Relaxed point defects in MoCN2Nb2 (Amm2)

Each is one defect in a periodic cell, named by the atoms that it adds and removes. Nearby atoms may have rearranged, and its site needn't be the most stable one. Unless it was free, the lattice is the bulk crystal's, which may come from another functional.

Cu in place of one Nb atom (C12CuMo12N24Nb23), relaxed in r2SCAN:
72
Lattice="-8.6723 0 -5.1776 -8.6723 0 5.1776 0 9.1519 5.1776" pbc="T T T"
N -8.723 2.821 -3.507
C -8.665 0.024 -3.214
C -5.789 0.024 -3.214
Nb -10.122 1.526 -2.552
Nb -7.227 1.583 -2.617
N -11.584 1.744 -0.951
N -8.668 1.75 -0.962
N -5.786 1.75 -0.962
N -8.676 7.38 -0.987
C -11.58 4.564 -0.609
C -8.681 4.561 -0.601
C -5.773 4.561 -0.601
Mo -8.668 0 -0.015
Mo -5.786 0 -0.015
Nb -13.073 3.048 0.025
Nb -10.144 3.047 0.021
Nb -7.227 3.045 0.027
Nb -4.31 3.047 0.021
Nb -10.123 6.086 -0.002
Nb -7.227 6.085 0
N -11.578 2.826 1.627
N -8.677 2.818 1.637
N -5.776 2.818 1.637
N -2.876 2.826 1.627
N -11.555 6.326 1.611
N -8.679 6.343 1.599
N -5.775 6.343 1.599
N -14.403 2.821 1.671
C -11.564 9.146 1.978
Nb -13.004 1.526 2.626
Nb -10.119 1.506 2.599
Nb -7.227 1.503 2.631
Nb -4.334 1.506 2.599
Mo -17.332 4.554 2.577
Mo -14.467 4.554 2.577
Mo -11.556 4.575 2.572
Mo -8.71 4.596 2.559
Mo -5.744 4.596 2.559
Mo -2.898 4.575 2.572
Nb -13.006 7.617 2.589
Nb -10.116 7.64 2.584
Nb -7.227 7.643 2.583
Nb -4.338 7.64 2.584
N -11.542 1.744 4.227
N -8.696 1.699 4.199
N -5.758 1.699 4.199
N -14.45 7.38 4.191
N -11.561 7.393 4.194
N -8.67 7.412 4.194
N -5.784 7.412 4.194
N -2.893 7.393 4.194
C -8.717 4.618 4.521
C -5.737 4.618 4.521
C -11.546 4.564 4.569
Cu -7.227 3.324 4.669
Mo -14.434 9.138 5.142
Nb -10.053 3.048 5.203
Nb -13.003 6.086 5.175
Nb -10.12 6.107 5.179
Nb -7.227 6.092 5.161
Nb -4.334 6.107 5.179
Mo -11.567 9.139 5.161
Mo -2.887 9.139 5.161
N -11.571 6.326 6.788
N -8.668 6.304 6.781
N -5.786 6.304 6.781
C -11.562 9.146 7.156
C -8.672 9.139 7.155
C -5.782 9.139 7.155
Nb -10.12 7.617 7.766
Nb -7.227 7.609 7.766
Mo -8.692 9.138 10.319

Cu in place of one Mo atom (C12CuMo11N24Nb24), relaxed in r2SCAN:
72
Lattice="-8.6723 0 -5.1776 -8.6723 0 5.1776 0 9.1519 5.1776" pbc="T T T"
Cu -8.672 0 -5.129
N -8.672 2.813 -3.579
C -11.571 0 -3.209
C -8.672 0 -3.161
C -5.774 0 -3.209
Nb -10.114 1.514 -2.584
Nb -7.231 1.514 -2.584
N -11.571 1.757 -0.982
N -8.672 1.753 -0.97
N -5.774 1.757 -0.982
C -11.559 4.579 -0.622
C -8.672 4.572 -0.623
C -5.785 4.579 -0.622
Mo -14.318 0 -0.025
Mo -11.621 0 -0.019
Mo -8.672 0 -0.024
Mo -5.724 0 -0.019
Mo -3.027 0 -0.025
Nb -13.011 3.061 -0.003
Nb -10.119 3.056 -0.002
Nb -7.226 3.056 -0.002
Nb -4.334 3.061 -0.003
Nb -10.11 6.108 -0.016
Nb -7.235 6.108 -0.016
N -14.451 2.826 1.603
N -11.56 2.827 1.607
N -8.672 2.836 1.601
N -5.785 2.827 1.607
N -2.893 2.826 1.603
N -11.565 6.326 1.603
N -8.672 6.339 1.598
N -5.779 6.326 1.603
C -11.572 0 1.985
C -8.672 0 1.967
C -5.773 0 1.985
Nb -13.008 1.529 2.59
Nb -10.109 1.531 2.592
Nb -7.236 1.531 2.592
Nb -4.337 1.529 2.59
Mo -14.452 4.574 2.56
Mo -11.565 4.578 2.56
Mo -8.672 4.583 2.559
Mo -5.78 4.578 2.56
Mo -2.892 4.574 2.56
Nb -13.009 7.623 2.59
Nb -10.114 7.638 2.594
Nb -7.231 7.638 2.594
Nb -4.335 7.623 2.59
N -11.566 1.749 4.201
N -5.779 1.749 4.201
N -8.672 1.75 4.184
N -14.451 7.403 4.201
N -11.571 7.395 4.196
N -8.672 7.399 4.207
N -5.774 7.395 4.196
N -2.893 7.403 4.201
C -11.559 4.573 4.555
C -8.672 4.58 4.554
C -5.785 4.573 4.555
Nb -10.11 3.044 5.162
Nb -7.235 3.044 5.162
Nb -13.011 6.091 5.175
Nb -10.119 6.096 5.175
Nb -7.226 6.096 5.175
Nb -4.334 6.091 5.175
N -11.56 6.325 6.785
N -8.672 6.316 6.778
N -5.785 6.325 6.785
Mo -8.672 4.569 7.737
Nb -10.109 7.621 7.769
Nb -7.236 7.621 7.769
N -8.672 7.402 9.362

Cu in place of one C atom (C11CuMo12N24Nb24), relaxed in r2SCAN:
72
Lattice="-8.6723 0 -5.1776 -8.6723 0 5.1776 0 9.1519 5.1776" pbc="T T T"
N -8.666 2.857 -3.552
Cu -8.434 0.002 -3.511
C -11.527 0.002 -3.171
C -5.84 0.002 -3.138
Nb -10.12 1.59 -2.548
Nb -7.166 1.699 -2.484
N -11.582 1.761 -0.96
N -8.666 1.793 -0.963
N -5.739 1.779 -0.921
C -11.561 4.577 -0.606
C -8.672 4.579 -0.609
C -5.778 4.586 -0.593
Mo -8.632 0.002 -0.062
Mo -14.461 0.002 0.026
Mo -11.596 0.002 -0.024
Mo -5.826 0.002 -0.012
Mo -2.817 0.002 -0.017
Nb -13.011 3.056 0.008
Nb -10.121 3.067 0.011
Nb -7.219 3.086 0.041
Nb -4.325 3.064 0.023
Nb -10.117 6.094 -0.006
Nb -7.227 6.095 0.007
N -11.58 2.84 1.61
N -8.675 2.836 1.596
N -5.763 2.829 1.631
N -2.89 2.828 1.617
N -14.414 2.854 1.617
N -11.563 6.327 1.617
N -8.666 6.299 1.625
N -5.741 6.302 1.617
C -11.577 0.002 1.958
C -8.669 0.002 1.957
C -5.775 0.002 1.972
Nb -10.126 1.541 2.535
Nb -13.006 1.519 2.607
Nb -7.225 1.531 2.574
Nb -4.331 1.514 2.604
Mo -14.431 4.589 2.587
Mo -11.566 4.584 2.576
Mo -8.679 4.568 2.57
Mo -5.759 4.567 2.587
Mo -2.893 4.572 2.576
Nb -13.004 7.642 2.604
Nb -10.12 7.566 2.63
Nb -4.334 7.636 2.607
Nb -7.166 7.457 2.693
N -8.686 1.846 4.112
N -5.795 1.74 4.216
N -11.562 1.768 4.188
N -14.468 7.416 4.216
N -11.582 7.395 4.217
N -8.666 7.363 4.214
N -2.89 7.388 4.188
N -5.739 7.376 4.256
C -11.561 4.579 4.571
C -8.672 4.576 4.569
C -5.778 4.57 4.584
Mo -8.952 0.002 4.724
Nb -10.117 3.062 5.171
Nb -7.227 3.06 5.185
Nb -13.011 6.1 5.186
Nb -10.121 6.089 5.189
Nb -7.219 6.07 5.219
Nb -4.325 6.092 5.2
N -11.58 6.315 6.788
N -8.675 6.32 6.774
N -5.763 6.327 6.808
Mo -8.679 4.588 7.748
Nb -10.126 7.614 7.712
Nb -7.225 7.625 7.752
N -8.686 7.31 9.29

Cu in place of one N atom (C12CuMo12N23Nb24), relaxed in r2SCAN:
72
Lattice="-8.6723 0 -5.1776 -8.6723 0 5.1776 0 9.1519 5.1776" pbc="T T T"
C -11.575 0.005 -3.215
C -8.663 0.031 -3.213
C -5.751 0.009 -3.229
Nb -7.14 1.573 -2.75
Nb -10.146 1.538 -2.646
Mo -8.656 4.533 -2.591
N -11.567 1.781 -1.007
N -5.757 1.83 -1.033
N -8.673 7.39 -0.945
Cu -8.431 1.416 -0.79
C -11.572 4.608 -0.61
C -8.666 4.608 -0.591
C -5.731 4.65 -0.617
Mo -5.795 0.057 -0.055
Mo -14.469 0.021 -0.042
Mo -11.518 0.01 -0.034
Mo -2.92 0.015 -0.025
Nb -12.999 3.072 -0.03
Nb -10.134 3.108 0.004
Nb -4.319 3.075 -0.017
Nb -7.142 3.219 0.025
Nb -10.122 6.115 0.018
Nb -7.22 6.145 0.015
N -14.399 2.863 1.545
N -11.56 2.831 1.598
N -8.66 2.849 1.594
N -5.746 2.847 1.61
N -2.903 2.839 1.584
N -11.569 6.334 1.611
N -8.669 6.34 1.614
N -5.783 6.359 1.612
C -5.803 0.01 1.941
Nb -12.981 1.536 2.575
Nb -10.116 1.515 2.6
Nb -7.233 1.529 2.563
Nb -4.341 1.53 2.577
Mo -14.44 4.588 2.557
Mo -11.562 4.578 2.557
Mo -8.676 4.58 2.56
Mo -5.759 4.599 2.556
Mo -2.896 4.577 2.569
Nb -13.016 7.645 2.58
Nb -10.125 7.63 2.583
Nb -4.336 7.646 2.593
Nb -7.231 7.662 2.596
N -11.558 1.764 4.19
N -8.668 1.762 4.188
N -5.788 1.767 4.164
N -8.688 7.271 4.159
N -14.442 7.428 4.195
N -11.564 7.393 4.181
N -5.8 7.435 4.203
N -2.917 7.411 4.219
C -11.567 4.582 4.55
C -5.773 4.597 4.542
C -8.672 4.56 4.552
Mo -8.662 0.01 5.148
Nb -7.219 3.079 5.13
Nb -10.114 3.06 5.162
Nb -12.994 6.132 5.18
Nb -10.121 6.051 5.186
Nb -7.231 6.086 5.179
Nb -4.351 6.118 5.179
Mo -8.984 8.747 5.413
N -8.665 2.82 6.741
N -11.568 6.321 6.8
N -8.668 6.29 6.814
N -5.776 6.328 6.787
C -11.553 9.147 7.17
C -8.687 9.108 7.316
Nb -10.129 7.585 7.83
Nb -7.229 7.611 7.79
